Relaxed structures: R-3m RbTbSe2(0001) on Fm-3m HfO2(111)

6 cells of RbTbSe2(0001) on 8 of HfO2(111), with [1-100] along [10-1]; the film is strained by −2.4% and −2.4% in the plane and +1.6% along its normal. The learned potential PET-MAD placed the film on the substrate, for up to three pairs of terminations. DFT then relaxed up to 6 Å on each side of the interface, with the rest of the substrate held and the rest of the film rigid, and the same atoms of each slab alone.

The interface (56 Hf, 112 O, 18 Rb, 36 Se and 18 Tb atoms), relaxed in r2SCAN+rVV10:
240
Lattice="7.1247 0 0 0 12.3404 0 0 0 60.48" pbc="T T F"
O 0.002 2.056 7.586
O 3.564 2.056 7.586
O 1.783 5.141 7.586
O 5.345 5.141 7.586
O 0.002 8.227 7.586
O 3.564 8.227 7.586
O 1.783 11.312 7.586
O 5.345 11.312 7.586
Hf 1.778 3.079 8.385
Hf 5.341 3.079 8.385
Hf 3.559 6.164 8.385
Hf 7.122 6.164 8.385
Hf 1.778 9.249 8.385
Hf 5.341 9.249 8.385
Hf 3.559 12.335 8.385
Hf 7.122 12.335 8.385
O 1.782 1.027 9.117
O 5.345 1.027 9.117
O 0.001 4.112 9.117
O 3.563 4.112 9.117
O 1.782 7.197 9.117
O 5.345 7.197 9.117
O 0.001 10.282 9.117
O 3.563 10.282 9.117
O 1.781 3.083 10.519
O 5.344 3.083 10.519
O 0 6.168 10.519
O 3.562 6.168 10.519
O 1.781 9.254 10.519
O 5.344 9.254 10.519
O 0 12.339 10.519
O 3.562 12.339 10.519
Hf 1.775 1.026 11.261
Hf 5.337 1.026 11.261
Hf 3.556 4.111 11.261
Hf 7.118 4.111 11.261
Hf 1.775 7.197 11.261
Hf 5.337 7.197 11.261
Hf 3.556 10.282 11.261
Hf 7.118 10.282 11.261
O 0 2.055 11.988
O 3.562 2.055 11.988
O 1.781 5.14 11.988
O 5.343 5.14 11.988
O 0 8.225 11.988
O 3.562 8.225 11.988
O 1.781 11.31 11.988
O 5.343 11.31 11.988
O 1.781 1.028 13.456
O 5.343 1.028 13.456
O 0 4.114 13.456
O 3.562 4.114 13.456
O 1.781 7.199 13.456
O 5.343 7.199 13.456
O 0 10.284 13.456
O 3.562 10.284 13.456
Hf 0 2.057 14.183
Hf 3.562 2.057 14.183
Hf 1.781 5.142 14.183
Hf 5.343 5.142 14.183
Hf 0 8.227 14.183
Hf 3.562 8.227 14.183
Hf 1.781 11.312 14.183
Hf 5.343 11.312 14.183
O 0 0 14.91
O 3.562 0 14.91
O 1.781 3.085 14.91
O 5.343 3.085 14.91
O 0 6.17 14.91
O 3.562 6.17 14.91
O 1.781 9.255 14.91
O 5.343 9.255 14.91
O 0 2.057 16.365
O 3.562 2.057 16.365
O 1.781 5.142 16.365
O 5.343 5.142 16.365
O 0 8.227 16.365
O 3.562 8.227 16.365
O 1.781 11.312 16.365
O 5.343 11.312 16.365
Hf 0 0 17.092
Hf 3.562 0 17.092
Hf 1.781 3.085 17.092
Hf 5.343 3.085 17.092
Hf 0 6.17 17.092
Hf 3.562 6.17 17.092
Hf 1.781 9.255 17.092
Hf 5.343 9.255 17.092
O 1.781 1.028 17.819
O 5.343 1.028 17.819
O 0 4.114 17.819
O 3.562 4.114 17.819
O 1.781 7.199 17.819
O 5.343 7.199 17.819
O 0 10.284 17.819
O 3.562 10.284 17.819
O 0 0 19.273
O 3.562 0 19.273
O 1.781 3.085 19.273
O 5.343 3.085 19.273
O 0 6.17 19.273
O 3.562 6.17 19.273
O 1.781 9.255 19.273
O 5.343 9.255 19.273
Hf 1.781 1.028 20
Hf 5.343 1.028 20
Hf 0 4.114 20
Hf 3.562 4.114 20
Hf 1.781 7.199 20
Hf 5.343 7.199 20
Hf 0 10.284 20
Hf 3.562 10.284 20
O 0 2.057 20.728
O 3.562 2.057 20.728
O 1.781 5.142 20.728
O 5.343 5.142 20.728
O 0 8.227 20.728
O 3.562 8.227 20.728
O 1.781 11.312 20.728
O 5.343 11.312 20.728
O 1.797 1.043 22.217
O 5.329 1.047 22.212
O 3.566 4.084 22.211
O 7.121 4.109 22.173
O 1.762 7.22 22.215
O 5.363 7.216 22.219
O 0.004 10.259 22.2
O 3.56 10.274 22.181
Hf 3.564 2.059 22.909
Hf 7.124 2.06 22.932
Hf 1.772 5.135 22.929
Hf 5.353 5.134 22.928
Hf 0.001 8.228 22.917
Hf 3.562 8.238 22.917
Hf 1.782 11.311 22.926
Hf 5.344 11.311 22.929
O 3.558 6.165 23.617
O 7.12 12.325 23.641
O 1.74 3.113 23.689
O 5.384 3.106 23.699
O 0.003 6.122 23.69
O 1.797 9.284 23.697
O 5.329 9.289 23.692
O 3.568 12.303 23.668
O 3.554 2.057 25.018
O 7.121 8.2 25.046
O 0.007 1.989 25.102
O 1.827 5.168 25.102
O 5.299 5.174 25.094
O 3.569 8.188 25.062
O 1.756 11.36 25.099
O 5.371 11.352 25.11
Hf 3.564 6.194 25.743
Hf 3.563 0.035 25.787
Hf 1.784 3.077 25.815
Hf 5.336 3.077 25.825
Hf 7.121 6.172 25.825
Hf 1.764 9.244 25.812
Hf 5.362 9.244 25.812
Hf 0.005 12.329 25.798
O 7.12 4.109 26.539
O 1.851 1.068 26.649
O 5.273 1.078 26.638
O 1.775 7.232 26.623
O 5.354 7.225 26.626
O 0.008 10.236 26.586
O 3.557 10.261 26.579
O 3.565 4.043 26.653
Rb 3.494 2.026 29.422
Rb 3.479 6.149 29.455
Rb 3.459 10.256 29.532
Se 1.082 2.027 31.556
Se 4.685 4.087 31.574
Se 1.078 6.147 31.564
Se 4.68 8.195 31.601
Se 1.06 10.255 31.59
Se 4.682 12.318 31.595
Tb 5.871 2.034 33.176
Tb 2.271 4.084 33.159
Tb 5.868 6.138 33.182
Tb 2.264 8.197 33.182
Tb 5.858 10.258 33.199
Tb 2.265 12.318 33.175
Se 3.479 2.034 34.776
Se 7.04 4.085 34.794
Se 3.477 6.137 34.78
Se 7.03 8.195 34.804
Se 3.468 10.258 34.793
Se 7.032 12.319 34.801
Rb 1.097 2.029 37.196
Rb 4.66 4.086 37.196
Rb 1.097 6.143 37.196
Rb 4.66 8.199 37.196
Rb 1.097 10.256 37.196
Rb 4.66 12.313 37.196
Se 5.847 2.03 39.599
Se 2.284 4.086 39.599
Se 5.847 6.143 39.599
Se 2.284 8.2 39.599
Se 5.847 10.257 39.599
Se 2.284 12.313 39.599
Tb 3.473 2.03 41.211
Tb 7.035 4.086 41.211
Tb 3.473 6.143 41.211
Tb 7.035 8.2 41.211
Tb 3.473 10.256 41.211
Tb 7.035 12.313 41.211
Se 1.097 2.029 42.822
Se 4.66 4.086 42.822
Se 1.097 6.142 42.822
Se 4.66 8.199 42.822
Se 1.097 10.256 42.822
Se 4.66 12.312 42.822
Rb 5.847 2.029 45.225
Rb 2.285 4.086 45.225
Rb 5.847 6.143 45.225
Rb 2.285 8.199 45.225
Rb 5.847 10.256 45.225
Rb 2.285 12.313 45.225
Se 3.472 2.03 47.629
Se 7.034 4.086 47.629
Se 3.472 6.143 47.629
Se 7.034 8.2 47.629
Se 3.472 10.257 47.629
Se 7.034 12.313 47.629
Tb 1.081 2.026 49.233
Tb 4.676 4.084 49.235
Tb 1.081 6.139 49.233
Tb 4.676 8.197 49.235
Tb 1.081 10.253 49.233
Tb 4.676 12.311 49.235
Se 5.867 2.029 50.829
Se 2.27 4.084 50.824
Se 5.867 6.142 50.829
Se 2.27 8.197 50.824
Se 5.867 10.255 50.829
Se 2.27 12.311 50.824
Rb 3.48 2.024 52.961
Rb 3.48 6.137 52.961
Rb 3.48 10.251 52.961

The strained slab of R-3m RbTbSe2(0001) alone (18 Rb, 36 Se and 18 Tb atoms), relaxed in r2SCAN+rVV10:
72
Lattice="7.1247 0 0 0 12.3404 0 0 0 38.4" pbc="T T F"
Rb 3.464 2.03 7.511
Rb 3.464 6.143 7.511
Rb 3.464 10.256 7.511
Se 1.073 2.03 9.568
Se 4.681 4.087 9.575
Se 1.073 6.143 9.568
Se 4.681 8.2 9.575
Se 1.073 10.257 9.568
Se 4.681 12.313 9.575
Tb 5.867 2.03 11.183
Tb 2.265 4.086 11.178
Tb 5.867 6.143 11.183
Tb 2.265 8.2 11.178
Tb 5.867 10.257 11.183
Tb 2.265 12.313 11.178
Se 3.479 2.03 12.779
Se 7.03 4.087 12.788
Se 3.479 6.143 12.779
Se 7.03 8.2 12.788
Se 3.479 10.257 12.779
Se 7.03 12.313 12.788
Rb 1.099 2.028 15.178
Rb 4.661 4.085 15.178
Rb 1.099 6.142 15.178
Rb 4.661 8.199 15.178
Rb 1.099 10.255 15.178
Rb 4.661 12.312 15.178
Se 5.848 2.029 17.581
Se 2.285 4.085 17.581
Se 5.848 6.142 17.581
Se 2.285 8.199 17.581
Se 5.848 10.256 17.581
Se 2.285 12.312 17.581
Tb 3.474 2.029 19.193
Tb 7.036 4.085 19.193
Tb 3.474 6.142 19.193
Tb 7.036 8.199 19.193
Tb 3.474 10.256 19.193
Tb 7.036 12.312 19.193
Se 1.099 2.028 20.805
Se 4.661 4.085 20.805
Se 1.099 6.142 20.805
Se 4.661 8.198 20.805
Se 1.099 10.255 20.805
Se 4.661 12.312 20.805
Rb 5.848 2.028 23.208
Rb 2.286 4.085 23.208
Rb 5.848 6.142 23.208
Rb 2.286 8.199 23.208
Rb 5.848 10.255 23.208
Rb 2.286 12.312 23.208
Se 3.473 2.029 25.611
Se 7.035 4.085 25.611
Se 3.473 6.142 25.611
Se 7.035 8.199 25.611
Se 3.473 10.256 25.611
Se 7.035 12.312 25.611
Tb 1.082 2.025 27.216
Tb 4.678 4.083 27.218
Tb 1.082 6.138 27.216
Tb 4.678 8.197 27.218
Tb 1.082 10.252 27.216
Tb 4.678 12.31 27.218
Se 5.868 2.028 28.812
Se 2.271 4.083 28.806
Se 5.868 6.141 28.812
Se 2.271 8.197 28.806
Se 5.868 10.255 28.812
Se 2.271 12.31 28.806
Rb 3.481 2.023 30.944
Rb 3.481 6.136 30.944
Rb 3.481 10.25 30.944
